Relaxed crystal structures

Zr2CS (P63/mmc), relaxed in PBE:
{"group": "P6_3/mmc", "cell": {"a": 3.424, "c": 12.213}, "sites": [["Zr", "4f", "1/3", "2/3", 0.6006], ["C", "2a", 0, 0, 0], ["S", "2c", "1/3", "2/3", 0.25]]}

ZrC (Fm-3m), relaxed in PBE:
{"group": "Fm-3m", "cell": {"a": 4.709}, "sites": [["Zr", "4a", 0, 0, 0], ["C", "4b", 0.5, 0.5, 0.5]]}

Zr2C (Fd-3m), relaxed in PBE:
{"group": "Fd-3m", "origin": 2, "cell": {"a": 9.421}, "sites": [["Zr", "32e", 0.2434, 0.2434, 0.2434], ["C", "16c", 0, 0, 0]]}

ZrS (Fm-3m), relaxed in PBE:
{"group": "Fm-3m", "cell": {"a": 5.227}, "sites": [["Zr", "4a", 0, 0, 0], ["S", "4b", 0.5, 0.5, 0.5]]}

ZrS (P-6m2), relaxed in PBE:
{"group": "P-6m2", "cell": {"a": 3.453, "c": 3.464}, "sites": [["Zr", "1a", 0, 0, 0], ["S", "1d", "1/3", "2/3", 0.5]]}

Zr4C3S (P63/mmc), relaxed in PBE:
{"group": "P6_3/mmc", "cell": {"a": 3.391, "c": 22.991}, "sites": [["Zr", "4f", "1/3", "2/3", 0.0563], ["Zr", "4e", 0, 0, 0.169], ["C", "2a", 0, 0, 0], ["C", "4f", "2/3", "1/3", 0.1192], ["S", "2c", "1/3", "2/3", 0.25]]}

ZrC6 (Im-3m), relaxed in PBE:
{"group": "Im-3m", "cell": {"a": 4.676}, "sites": [["Zr", "2a", 0, 0, 0], ["C", "12d", 0.25, 0, 0.5]]}

ArC6 (Im-3m), relaxed in PBE:
{"group": "Im-3m", "cell": {"a": 4.626}, "sites": [["Ar", "2a", 0, 0, 0], ["C", "12d", 0.25, 0, 0.5]]}

ZrC (P63/mmc), relaxed in PBE:
{"group": "P6_3/mmc", "cell": {"a": 3.301, "c": 5.845}, "sites": [["Zr", "2a", 0, 0, 0], ["C", "2c", "1/3", "2/3", 0.25]]}

ZrC (P63/mmc), relaxed in PBE:
{"group": "P6_3/mmc", "cell": {"a": 3.374, "c": 5.289}, "sites": [["C", "2a", 0, 0, 0], ["Zr", "2c", "1/3", "2/3", 0.25]]}
